Relaxed structures from a DFT study of a Ge dangling bond (backed by two Ge and one Si) near the interface of SiO2 on relaxed Si0.25Ge0.75(001)

They can include metastable forms and reference structures, such as a clean host or a free molecule. Learned potentials proposed many of the starting structures, and made any amorphous part.

A reaction's end (Ge70H5O73Si66, net moment 1 μB), relaxed in r2SCAN:
214
Lattice="11.2212 0 0 0 11.2212 0 0.0683 0.5976 30.4881" pbc="T T T"
O 10.473 5.56 0.047
H 2.923 9.344 0.185
O 11.198 0.275 0.34
O 5.461 9.269 0.429
Ge 6.662 1.179 0.526
O 3.567 10.936 0.501
Si 4.851 4.827 0.733
Si 6.709 6.364 0.707
Ge 1.445 7.226 0.677
Si 1.012 1.461 0.81
Si 10.089 10.388 0.845
Si 9.612 4.452 0.887
Si 5.942 8.344 1.71
Si 2.775 0.354 1.866
Ge 5.674 2.946 1.927
Ge 2.999 5.776 1.905
Ge 8.355 0.201 2.02
Ge 0.012 8.676 2.037
Ge 11.08 3.028 2.081
Ge 8.313 5.724 2.324
Ge 4.198 1.604 3.337
Ge 1.469 4.403 3.336
Ge 4.335 7.287 3.287
Ge 7.073 9.817 3.318
Ge 1.569 10.026 3.349
Ge 9.724 1.607 3.51
Ge 9.828 7.247 3.47
Ge 7 4.194 3.599
Ge 5.608 11.303 4.683
Ge 0.026 0.144 4.757
Si 2.836 3 4.757
Ge 0.046 5.779 4.783
Ge 5.567 5.753 4.795
Si 2.92 8.623 4.752
Si 8.463 8.611 4.851
Si 8.447 2.945 4.982
Ge 1.444 1.593 6.139
Ge 1.483 7.223 6.129
Ge 7.013 1.486 6.187
Si 4.179 4.361 6.172
Si 9.872 4.376 6.206
Ge 7.056 7.163 6.166
Si 4.242 9.977 6.156
Si 9.858 9.974 6.178
Ge 2.86 0.156 7.546
Ge 5.6 2.961 7.548
Ge 5.635 8.599 7.548
Ge 0.037 2.984 7.573
Ge 2.828 5.769 7.568
Ge 8.475 5.764 7.581
Ge 0.037 8.593 7.565
Ge 8.47 11.344 7.587
Ge 4.215 1.581 9.01
Ge 9.849 1.575 8.997
Ge 7.061 4.332 8.984
Ge 1.444 4.361 9.01
Ge 4.228 7.198 8.981
Ge 9.84 7.196 9.012
Ge 1.464 9.973 9.001
Ge 7.057 9.954 9.005
Si 2.854 2.997 10.4
Si 8.478 2.97 10.385
Ge 11.223 5.741 10.411
Ge 5.619 5.753 10.375
Si 2.864 8.586 10.395
Si 8.441 8.588 10.397
Ge 0.034 11.375 10.415
Ge 5.645 11.381 10.408
Si 9.816 9.962 11.743
Ge 1.472 1.612 11.798
Ge 7.091 1.602 11.794
Si 9.826 4.328 11.782
Si 4.222 4.369 11.77
Ge 1.46 7.157 11.763
Ge 7.036 7.18 11.77
Si 4.245 9.964 11.759
Ge 8.429 5.723 13.146
Ge 11.189 8.545 13.091
Ge 0.029 3.009 13.219
Ge 5.665 3.057 13.165
Ge 2.836 5.716 13.207
Ge 5.595 8.573 13.188
Ge 2.913 11.388 13.154
Ge 8.494 11.368 13.186
Ge 1.398 9.961 14.422
Ge 4.346 1.61 14.581
Ge 9.851 1.603 14.639
Ge 9.843 7.087 14.553
Ge 4.148 7.189 14.637
Ge 7.093 9.92 14.578
Ge 1.456 4.342 14.731
Ge 7.004 4.463 14.688
Si 8.516 8.525 15.929
Si 2.672 8.597 15.919
Si 8.436 3.024 15.99
Ge 0.091 11.348 15.96
Ge 5.764 11.367 15.996
Si 2.891 2.873 16.053
Ge 11.251 5.819 16.138
Ge 5.571 5.924 16.148
Ge 3.779 10.371 17.034
Si 2.05 0.86 17.133
Si 10.319 9.506 17.105
Si 7.222 1.551 17.336
Si 0.846 7.836 17.259
Si 4.272 4.302 17.391
Si 7.068 7.392 17.431
Ge 9.91 4.213 17.494
H 10.929 3.171 17.981
O 8.428 0.895 18.277
O 7.746 6.282 18.401
Si 5.562 2.674 18.545
O 3.307 5.081 18.519
O 6.501 8.557 18.462
H 3.982 10.015 18.503
O 9.892 9.921 18.647
O 1.874 0.805 18.796
O 1.041 7.718 18.911
O 4.378 1.622 18.995
Si 8.896 5.515 19.235
Si 9.019 11.076 19.367
Si 2.938 1.595 19.73
O 0.903 5.238 19.684
Si 2.389 4.63 19.778
O 9.956 6.63 19.779
O 2.275 3.047 19.864
O 6.254 3.183 19.921
Si 0.336 6.728 19.982
Si 6.666 9.162 19.957
O 7.72 10.382 20.052
O 9.995 0.609 20.442
O 8.175 4.848 20.536
O 5.224 9.695 20.505
Si 6.727 4.279 20.991
O 5.594 5.434 21.039
O 7.157 8.003 21
O 3.197 1.003 21.197
O 2.997 5.117 21.185
O 3.973 7.511 21.272
O 0.669 7.198 21.49
Si 4.237 5.979 21.711
Si 4.431 8.989 21.739
Si 10.572 11.463 21.919
O 3.142 9.829 22.21
O 10.05 9.956 22.157
O 0.958 11.444 22.189
O 6.854 3.515 22.396
Si 2.568 11.342 22.381
Si 6.947 7.976 22.608
O 5.548 8.768 22.924
O 9.909 1.248 22.991
Si 0.523 6.946 23.075
O 6.91 6.461 23.16
O 4.247 5.837 23.324
O 11.036 5.53 23.391
O 8.163 8.653 23.38
Si 9.668 9.161 23.497
O 3.104 0.643 23.822
O 1.957 7.019 23.8
O 10.79 8.05 23.752
Si 6.577 3.059 23.913
O 5.184 2.263 24.06
O 9.793 3.497 24.25
O 7.709 1.984 24.334
Si 9.321 1.978 24.3
Si 3.223 6.307 24.49
Si 10.133 5.007 24.623
Si 7.192 5.929 24.67
O 6.607 4.418 24.818
O 9.628 10.117 24.769
Si 4.092 1.391 24.869
O 8.795 5.884 24.855
O 2.789 5.004 25.329
O 3.935 7.379 25.462
O 9.849 1.283 25.67
O 3.188 2.428 25.709
O 6.533 6.993 25.712
O 4.797 11.598 25.941
O 10.971 5.047 25.998
O 0.624 10.792 26.04
Si 10.229 10.964 25.96
Si 3.209 3.879 26.4
Si 5.2 7.59 26.45
O 5.238 9.163 26.862
O 4.636 4.206 27.073
Si 4.537 10.592 27.199
O 2.918 10.449 27.317
O 9.623 10.39 27.349
Si 1.44 11.047 27.41
O 2.163 3.85 27.608
Si 10.717 5.027 27.584
O 1.307 1.375 27.778
O 5.017 6.719 27.801
O 9.215 5.53 27.926
O 10.939 3.53 28.2
Si 5.226 5.164 28.231
O 0.555 6.076 28.243
O 6.784 4.739 28.331
Si 1.186 2.857 28.395
O 0.697 10.192 28.603
Si 10.316 9.769 28.667
O 5.017 11.161 28.659
O 10.33 8.165 28.767
Si 8.064 5.396 29.056
Si 0.103 7.059 29.449
H 1.961 9.577 29.547
H 7.383 2.291 29.737
O 4.513 4.971 29.669
O 7.575 6.816 29.712
O 1.626 2.789 29.939
O 9.55 10.38 29.933
O 8.644 4.429 30.244
O 2.609 9.175 30.18
Si 5.144 11.32 30.299

A reaction's end (Ge70H5O73Si66, net moment 1 μB), relaxed in r2SCAN:
214
Lattice="11.2212 0 0 0 11.2212 0 0.0683 0.5976 30.4881" pbc="T T T"
O 3.859 0.398 0.017
O 10.613 5.564 0.139
O 11.19 0.268 0.38
Ge 6.896 1.244 0.459
Ge 1.681 7.35 0.53
O 5.439 9.539 0.501
Si 4.831 4.826 0.715
Si 6.677 6.445 0.704
Si 1.032 1.431 0.806
Si 9.661 4.489 0.908
Si 10.124 10.341 0.864
Si 3.039 0.392 1.473
Si 5.868 8.476 1.673
H 2.991 10.165 1.822
Ge 5.739 2.934 1.9
Ge 2.946 5.785 1.909
Ge 0.109 8.618 2.008
Ge 8.4 0.178 2.069
Ge 11.095 2.993 2.118
Ge 8.305 5.769 2.312
Ge 4.19 1.568 3.247
Ge 1.459 4.4 3.349
Ge 4.284 7.332 3.264
Ge 7.053 9.83 3.334
Ge 9.845 7.264 3.448
Ge 9.706 1.62 3.552
Ge 6.995 4.23 3.584
Ge 1.361 9.98 3.575
Si 2.843 2.968 4.714
Ge 5.577 11.311 4.676
Ge 0.022 5.778 4.791
Ge 5.54 5.781 4.778
Si 2.888 8.623 4.798
Si 8.459 8.611 4.846
Ge 11.136 0.175 4.901
Si 8.407 2.97 4.991
Si 4.16 4.354 6.149
Ge 6.975 1.496 6.188
Ge 1.447 1.604 6.155
Si 9.849 4.38 6.217
Ge 1.453 7.206 6.158
Ge 7.042 7.166 6.156
Si 4.227 9.984 6.169
Si 9.775 9.966 6.26
Ge 5.572 2.967 7.55
Ge 2.84 0.157 7.564
Ge 0.025 2.987 7.582
Ge 2.805 5.743 7.573
Ge 8.446 5.766 7.589
Ge 5.619 8.595 7.554
Ge 11.23 8.589 7.589
Ge 8.397 11.353 7.63
Ge 4.191 1.587 9.021
Ge 9.827 1.574 8.999
Ge 7.035 4.331 8.988
Ge 1.419 4.357 9.03
Ge 4.205 7.185 8.976
Ge 9.81 7.193 9.026
Ge 1.441 9.972 9.012
Ge 7.007 9.952 9.04
Si 2.828 2.992 10.413
Si 8.456 2.969 10.388
Ge 5.596 5.75 10.38
Ge 11.196 5.739 10.422
Si 2.841 8.577 10.396
Si 8.413 8.589 10.409
Ge 5.603 11.382 10.431
Ge 11.229 11.373 10.422
Si 9.791 9.96 11.749
Ge 1.447 1.605 11.806
Ge 7.07 1.599 11.797
Si 9.802 4.323 11.79
Si 4.199 4.366 11.774
Ge 1.435 7.155 11.767
Ge 7.011 7.176 11.776
Si 4.212 9.956 11.771
Ge 8.404 5.72 13.15
Ge 11.164 8.541 13.094
Ge 11.227 3.003 13.223
Ge 5.643 3.053 13.166
Ge 2.813 5.713 13.208
Ge 5.571 8.568 13.194
Ge 2.883 11.38 13.163
Ge 8.469 11.364 13.189
Ge 1.37 9.953 14.427
Ge 4.327 1.601 14.579
Ge 9.828 1.596 14.638
Ge 9.818 7.083 14.555
Ge 4.126 7.182 14.639
Ge 7.071 9.916 14.581
Ge 1.437 4.337 14.729
Ge 6.983 4.459 14.688
Si 8.494 8.523 15.933
Si 2.651 8.591 15.917
Si 2.874 2.868 16.047
Si 8.416 3.018 15.984
Ge 0.064 11.342 15.961
Ge 5.745 11.361 15.999
Ge 11.23 5.813 16.131
Ge 5.553 5.919 16.147
Ge 3.757 10.365 17.031
Si 2.027 0.856 17.12
Si 10.297 9.502 17.112
Si 7.212 1.544 17.334
Si 0.826 7.829 17.251
Si 4.264 4.29 17.384
Si 7.048 7.388 17.433
Ge 9.896 4.202 17.481
H 10.915 3.158 17.963
O 8.427 0.895 18.268
O 7.734 6.275 18.392
Si 5.549 2.657 18.542
O 3.3 5.074 18.505
O 6.48 8.546 18.469
H 3.955 10.01 18.502
O 9.874 9.918 18.655
O 1.847 0.803 18.781
O 1.03 7.7 18.899
O 4.36 1.599 18.966
Si 8.884 5.501 19.22
Si 9 11.077 19.37
O 0.891 5.21 19.648
Si 2.925 1.577 19.712
Si 2.382 4.617 19.762
O 9.947 6.609 19.767
O 2.281 3.035 19.858
O 6.23 3.148 19.931
Si 0.329 6.698 19.961
Si 6.647 9.165 19.96
O 7.689 10.395 20.037
O 9.964 0.606 20.457
O 8.163 4.82 20.511
O 5.202 9.69 20.507
Si 6.722 4.251 20.985
O 5.588 5.406 21.031
O 7.159 8.023 21.011
O 3.186 0.968 21.168
O 2.983 5.12 21.164
O 3.981 7.499 21.278
O 0.683 7.149 21.466
Si 4.234 5.961 21.702
Si 4.419 8.982 21.747
Si 10.549 11.45 21.93
O 3.121 9.813 22.215
O 10.043 9.935 22.157
O 0.939 11.438 22.172
O 6.887 3.495 22.391
Si 2.547 11.33 22.363
Si 6.942 7.995 22.62
O 5.538 8.779 22.931
O 9.893 1.226 23.015
Si 0.514 6.875 23.044
O 6.902 6.47 23.141
O 11.026 5.454 23.345
O 4.24 5.797 23.31
O 8.146 8.681 23.41
Si 9.678 9.125 23.495
O 10.752 7.962 23.698
O 3.076 0.663 23.789
O 1.937 6.954 23.79
Si 6.581 3.043 23.905
O 5.185 2.247 24.019
Si 9.335 1.941 24.35
O 7.721 1.994 24.366
O 9.862 3.443 24.362
Si 3.214 6.259 24.478
Si 10.145 4.988 24.619
Si 7.181 5.911 24.642
Si 4.092 1.377 24.831
O 6.575 4.41 24.795
O 8.782 5.834 24.807
O 9.75 10.049 24.783
O 2.808 4.957 25.328
O 3.926 7.345 25.432
O 9.855 1.205 25.697
O 3.219 2.393 25.727
O 6.533 6.972 25.69
O 4.807 11.543 25.843
O 10.985 5.175 25.982
Si 10.303 10.905 25.993
O 0.703 10.785 26.108
Si 3.231 3.847 26.414
Si 5.193 7.568 26.413
O 5.231 9.138 26.802
O 4.664 4.179 27.079
Si 4.612 10.597 27.154
O 9.671 10.31 27.361
O 3.006 10.539 27.452
Si 1.486 11.057 27.506
O 2.184 3.839 27.619
Si 10.724 5.099 27.566
O 1.283 1.39 27.837
O 5.014 6.709 27.772
O 9.227 5.626 27.92
O 10.918 3.574 28.115
Si 5.242 5.165 28.217
O 6.808 4.776 28.349
O 0.587 6.086 28.27
Si 1.15 2.891 28.392
O 5.324 11.171 28.503
Si 10.368 9.752 28.707
O 0.729 10.192 28.664
O 10.374 8.153 28.874
Si 8.08 5.476 29.051
Si 0.195 7.064 29.504
H 2.618 9.494 29.576
O 4.517 4.985 29.651
O 7.542 6.879 29.714
H 7.786 2.424 29.811
O 9.559 10.385 29.946
O 1.498 2.887 29.959
Si 5.342 11.5 30.114
O 8.699 4.533 30.231
O 3.007 9.019 30.32

A reaction's end (Ge70H5O73Si66, net moment 1 μB), relaxed in r2SCAN:
214
Lattice="11.2212 0 0 0 11.2212 0 0.0683 0.5976 30.4881" pbc="T T T"
O 10.611 5.546 0.099
O 11.14 0.327 0.363
O 5.377 9.286 0.445
Ge 6.682 1.188 0.511
Ge 1.729 7.496 0.486
O 3.586 11.113 0.451
Si 4.804 4.834 0.719
Si 6.697 6.384 0.743
Si 0.98 1.492 0.812
Si 10.086 10.382 0.836
Si 9.659 4.498 0.893
Si 5.899 8.379 1.74
Si 2.761 0.372 1.824
Ge 5.664 2.943 1.933
Ge 2.903 5.828 1.858
Ge 8.349 0.2 2.037
Ge 0.084 8.646 1.965
Ge 11.064 3.039 2.116
Ge 8.33 5.75 2.33
Ge 4.166 1.608 3.332
Ge 1.461 4.416 3.342
Ge 4.3 7.262 3.286
Ge 7.049 9.841 3.333
Ge 1.569 10.028 3.316
Ge 9.848 7.286 3.447
Ge 9.718 1.604 3.525
Ge 7.017 4.196 3.589
Ge 5.581 0.096 4.697
Si 2.913 8.628 4.741
Ge 0.037 0.139 4.755
Si 2.824 3.008 4.765
Ge 5.572 5.748 4.794
Ge 0.029 5.794 4.783
Si 8.46 8.618 4.845
Si 8.44 2.946 4.992
Ge 1.433 1.599 6.143
Ge 1.475 7.229 6.126
Ge 6.998 1.494 6.194
Si 4.176 4.366 6.176
Si 9.86 4.388 6.209
Ge 7.051 7.172 6.159
Si 4.225 9.976 6.159
Si 9.852 9.986 6.179
Ge 5.623 8.598 7.55
Ge 2.843 0.159 7.55
Ge 0.027 2.989 7.576
Ge 5.588 2.964 7.557
Ge 2.82 5.776 7.565
Ge 8.458 5.77 7.584
Ge 0.027 8.598 7.563
Ge 8.461 11.35 7.588
Ge 4.204 1.58 9.014
Ge 9.839 1.58 8.999
Ge 7.049 4.336 8.988
Ge 1.438 4.365 9.008
Ge 4.218 7.198 8.984
Ge 9.832 7.2 9.009
Ge 1.451 9.975 9.005
Ge 7.049 9.955 9.004
Si 2.843 2.998 10.401
Si 8.467 2.973 10.387
Ge 11.213 5.742 10.408
Ge 5.608 5.754 10.38
Si 2.852 8.587 10.397
Si 8.433 8.591 10.396
Ge 0.022 11.378 10.418
Ge 5.635 11.379 10.408
Si 9.804 9.964 11.744
Ge 1.462 1.613 11.8
Ge 7.081 1.601 11.793
Si 9.818 4.331 11.782
Si 4.211 4.368 11.77
Ge 1.447 7.158 11.763
Ge 7.028 7.182 11.77
Si 4.236 9.963 11.76
Ge 8.42 5.726 13.147
Ge 11.178 8.546 13.091
Ge 11.24 3.009 13.219
Ge 5.653 3.055 13.163
Ge 2.823 5.716 13.206
Ge 5.586 8.572 13.189
Ge 2.905 11.388 13.154
Ge 8.482 11.368 13.186
Ge 1.388 9.96 14.42
Ge 4.339 1.607 14.582
Ge 9.841 1.601 14.637
Ge 9.833 7.09 14.554
Ge 4.138 7.187 14.634
Ge 7.085 9.92 14.579
Ge 1.447 4.342 14.731
Ge 6.996 4.462 14.684
Si 8.51 8.53 15.932
Si 2.663 8.596 15.915
Si 2.883 2.871 16.05
Si 8.427 3.021 15.985
Ge 0.083 11.349 15.958
Ge 5.758 11.365 16
Ge 11.24 5.82 16.135
Ge 5.562 5.921 16.142
Ge 3.771 10.368 17.031
Si 2.042 0.858 17.131
Si 10.311 9.513 17.114
Si 7.22 1.55 17.34
Si 0.837 7.837 17.256
Si 4.266 4.298 17.384
Si 7.057 7.393 17.423
Ge 9.899 4.212 17.487
H 10.918 3.168 17.971
O 8.428 0.907 18.288
O 7.734 6.284 18.393
O 6.488 8.563 18.447
Si 5.555 2.669 18.541
O 3.298 5.08 18.505
H 3.969 10.011 18.5
O 9.898 9.942 18.656
O 1.867 0.799 18.793
O 1.037 7.71 18.906
O 4.371 1.614 18.981
Si 8.884 5.514 19.225
Si 9.015 11.088 19.382
Si 2.935 1.587 19.726
O 0.889 5.222 19.654
Si 2.379 4.624 19.762
O 9.948 6.626 19.765
O 2.275 3.042 19.854
O 6.247 3.172 19.919
Si 6.655 9.166 19.944
Si 0.329 6.712 19.968
O 7.711 10.382 20.044
O 9.973 0.621 20.474
O 8.163 4.845 20.524
O 5.214 9.697 20.493
Si 6.715 4.277 20.981
O 5.58 5.43 21.01
O 7.148 8.001 20.977
O 3.201 1 21.192
O 2.979 5.122 21.166
O 3.964 7.512 21.256
O 0.67 7.161 21.477
Si 4.226 5.977 21.688
Si 4.423 8.988 21.728
Si 10.57 11.471 21.947
O 3.133 9.825 22.2
O 10.069 9.955 22.169
O 0.96 11.461 22.187
O 6.843 3.522 22.39
Si 2.568 11.342 22.38
Si 6.945 7.976 22.586
O 5.544 8.762 22.908
O 9.921 1.245 23.039
O 6.914 6.457 23.128
Si 0.511 6.897 23.059
O 4.244 5.825 23.299
O 11.024 5.478 23.367
O 8.159 8.658 23.353
Si 9.673 9.137 23.492
O 10.767 7.995 23.724
O 3.113 0.633 23.818
O 1.941 6.971 23.792
Si 6.568 3.066 23.907
O 5.188 2.251 24.055
O 7.722 2.025 24.337
Si 9.332 1.958 24.363
O 9.883 3.453 24.401
Si 3.226 6.287 24.472
Si 10.157 5.001 24.647
Si 7.191 5.924 24.637
O 6.571 4.431 24.803
O 8.788 5.842 24.828
O 9.652 10.062 24.78
Si 4.102 1.374 24.871
O 2.838 4.992 25.341
O 3.941 7.388 25.413
O 9.776 1.207 25.727
O 3.196 2.411 25.712
O 6.548 7.012 25.67
O 4.82 11.585 25.934
O 11.003 5.196 26.003
Si 10.21 10.899 26.003
O 0.605 10.791 26.097
Si 3.239 3.857 26.407
Si 5.209 7.605 26.387
O 5.225 9.159 26.85
O 4.686 4.155 27.066
Si 4.52 10.595 27.203
O 2.909 10.512 27.304
O 9.585 10.273 27.358
Si 1.418 11.057 27.478
O 2.21 3.857 27.628
Si 10.762 5.134 27.594
O 5.028 6.692 27.732
O 1.288 1.407 27.796
O 9.256 5.637 27.946
O 10.957 3.611 28.155
Si 5.279 5.139 28.191
O 6.844 4.768 28.305
O 0.62 6.143 28.27
Si 1.179 2.893 28.391
Si 10.317 9.761 28.707
O 0.655 10.243 28.656
O 5.048 11.164 28.65
H 4.037 7.648 28.884
O 10.357 8.168 28.914
Si 8.098 5.457 29.056
O 3.641 8.395 29.367
Si 0.222 7.104 29.526
O 4.556 5.002 29.63
H 7.429 2.329 29.747
O 7.526 6.843 29.731
H 4.361 8.78 29.892
O 9.502 10.418 29.933
O 1.572 2.848 29.95
O 8.684 4.497 30.242
Si 5.111 11.358 30.288

A reaction's end (Ge70H5O73Si66, net moment 1 μB), relaxed in r2SCAN:
214
Lattice="11.2212 0 0 0 11.2212 0 0.0683 0.5976 30.4881" pbc="T T T"
O 10.614 5.545 0.1
O 11.14 0.327 0.363
O 5.377 9.286 0.445
Ge 6.682 1.187 0.511
Ge 1.729 7.496 0.488
O 3.586 11.114 0.451
Si 4.805 4.834 0.719
Si 6.698 6.385 0.744
Si 0.98 1.492 0.812
Si 10.086 10.382 0.837
Si 9.66 4.498 0.894
Si 5.899 8.379 1.74
Si 2.761 0.372 1.823
Ge 5.664 2.944 1.933
Ge 2.904 5.829 1.859
Ge 8.349 0.2 2.038
Ge 0.084 8.647 1.966
Ge 11.064 3.039 2.117
Ge 8.331 5.751 2.33
Ge 4.167 1.608 3.331
Ge 1.462 4.416 3.342
Ge 4.3 7.262 3.286
Ge 7.05 9.841 3.333
Ge 1.569 10.028 3.316
Ge 9.848 7.286 3.447
Ge 9.718 1.604 3.526
Ge 7.018 4.196 3.589
Ge 5.581 0.097 4.697
Si 2.913 8.628 4.741
Ge 0.037 0.139 4.755
Si 2.825 3.008 4.765
Ge 5.572 5.749 4.794
Ge 0.029 5.794 4.783
Si 8.46 8.619 4.846
Si 8.44 2.946 4.993
Ge 1.433 1.599 6.143
Ge 1.475 7.23 6.126
Ge 6.998 1.494 6.194
Si 4.177 4.366 6.176
Si 9.861 4.388 6.209
Ge 7.051 7.172 6.159
Si 4.225 9.976 6.159
Si 9.852 9.986 6.179
Ge 2.843 0.159 7.55
Ge 0.027 2.989 7.577
Ge 5.589 2.964 7.557
Ge 2.82 5.776 7.565
Ge 8.458 5.77 7.584
Ge 0.028 8.599 7.563
Ge 5.623 8.598 7.55
Ge 8.461 11.35 7.588
Ge 4.204 1.58 9.014
Ge 9.839 1.58 8.999
Ge 7.05 4.336 8.989
Ge 1.438 4.365 9.009
Ge 4.218 7.198 8.984
Ge 9.832 7.2 9.009
Ge 1.451 9.975 9.005
Ge 7.049 9.955 9.004
Si 2.843 2.998 10.401
Si 8.467 2.973 10.388
Ge 11.213 5.743 10.408
Ge 5.609 5.754 10.38
Si 2.852 8.587 10.397
Si 8.433 8.591 10.396
Ge 0.022 11.378 10.418
Ge 5.635 11.379 10.408
Si 9.805 9.964 11.744
Ge 1.462 1.613 11.8
Ge 7.081 1.601 11.793
Si 9.818 4.331 11.783
Si 4.211 4.368 11.77
Ge 1.448 7.158 11.763
Ge 7.029 7.182 11.77
Si 4.236 9.964 11.76
Ge 8.42 5.726 13.147
Ge 11.178 8.546 13.091
Ge 11.241 3.009 13.22
Ge 5.653 3.055 13.163
Ge 2.823 5.716 13.206
Ge 5.586 8.573 13.189
Ge 2.905 11.388 13.155
Ge 8.482 11.368 13.186
Ge 1.388 9.96 14.42
Ge 4.339 1.607 14.582
Ge 9.841 1.602 14.637
Ge 9.834 7.091 14.554
Ge 4.138 7.187 14.634
Ge 7.085 9.921 14.579
Ge 1.447 4.342 14.731
Ge 6.996 4.462 14.684
Si 8.51 8.53 15.932
Si 2.663 8.596 15.915
Si 2.883 2.871 16.05
Si 8.427 3.022 15.986
Ge 0.083 11.349 15.958
Ge 5.758 11.366 16
Ge 11.241 5.82 16.135
Ge 5.562 5.921 16.142
Ge 3.77 10.369 17.031
Si 2.041 0.858 17.131
Si 10.311 9.514 17.114
Si 7.22 1.55 17.34
Si 0.837 7.837 17.256
Si 4.266 4.298 17.384
Si 7.057 7.394 17.422
Ge 9.899 4.212 17.487
H 10.918 3.168 17.971
O 8.427 0.908 18.288
O 7.734 6.284 18.393
O 6.487 8.563 18.446
Si 5.555 2.669 18.541
O 3.297 5.08 18.505
H 3.969 10.011 18.5
O 9.898 9.943 18.656
O 1.867 0.799 18.793
O 1.037 7.71 18.906
O 4.37 1.614 18.981
Si 8.884 5.515 19.225
Si 9.015 11.088 19.382
Si 2.934 1.588 19.726
O 0.888 5.222 19.653
Si 2.378 4.624 19.761
O 9.948 6.627 19.764
O 2.274 3.042 19.854
O 6.247 3.172 19.919
Si 6.654 9.166 19.943
Si 0.329 6.712 19.967
O 7.711 10.382 20.044
O 9.972 0.621 20.475
O 8.163 4.845 20.523
O 5.213 9.698 20.492
Si 6.715 4.277 20.981
O 5.579 5.43 21.01
O 7.146 8 20.976
O 3.201 1 21.192
O 2.978 5.123 21.165
O 3.964 7.512 21.254
O 0.67 7.16 21.476
Si 4.225 5.978 21.688
Si 4.422 8.988 21.727
Si 10.569 11.472 21.948
O 3.132 9.825 22.199
O 10.07 9.954 22.17
O 0.96 11.462 22.188
O 6.843 3.523 22.39
Si 2.568 11.343 22.38
Si 6.944 7.976 22.585
O 5.543 8.762 22.907
O 9.92 1.244 23.041
O 6.914 6.457 23.128
Si 0.51 6.895 23.058
O 4.243 5.825 23.298
O 11.023 5.475 23.365
O 8.158 8.659 23.352
Si 9.673 9.136 23.492
O 10.765 7.992 23.723
O 3.113 0.632 23.818
O 1.939 6.969 23.793
Si 6.567 3.066 23.907
O 5.188 2.248 24.053
O 7.723 2.029 24.339
Si 9.333 1.957 24.365
O 9.89 3.45 24.408
Si 3.225 6.287 24.471
Si 10.158 5 24.648
Si 7.19 5.924 24.637
O 6.566 4.433 24.802
O 8.786 5.837 24.826
O 9.652 10.059 24.781
Si 4.102 1.373 24.871
O 2.84 4.992 25.341
O 3.941 7.389 25.412
O 9.773 1.204 25.729
O 3.197 2.411 25.711
O 6.548 7.012 25.67
O 4.82 11.584 25.933
O 11.004 5.203 26.003
Si 10.209 10.896 26.004
O 0.604 10.79 26.097
Si 3.241 3.856 26.408
Si 5.209 7.605 26.387
O 5.224 9.159 26.85
O 4.687 4.153 27.067
Si 4.52 10.595 27.203
O 2.909 10.513 27.305
O 9.584 10.27 27.359
Si 1.417 11.057 27.479
O 2.211 3.856 27.627
Si 10.763 5.137 27.593
O 5.026 6.691 27.73
O 1.286 1.408 27.795
O 9.258 5.64 27.947
O 10.957 3.613 28.152
Si 5.28 5.139 28.191
O 6.846 4.77 28.304
O 0.622 6.144 28.271
Si 1.177 2.894 28.389
Si 10.317 9.76 28.709
O 0.655 10.243 28.657
O 5.049 11.164 28.65
H 4.038 7.648 28.883
O 10.358 8.168 28.917
Si 8.099 5.459 29.056
O 3.642 8.395 29.366
Si 0.223 7.104 29.528
O 4.558 5.002 29.63
H 7.43 2.329 29.747
O 7.526 6.844 29.731
O 1.569 2.849 29.949
H 4.362 8.779 29.891
O 9.502 10.418 29.934
O 8.684 4.498 30.241
Si 5.111 11.358 30.288
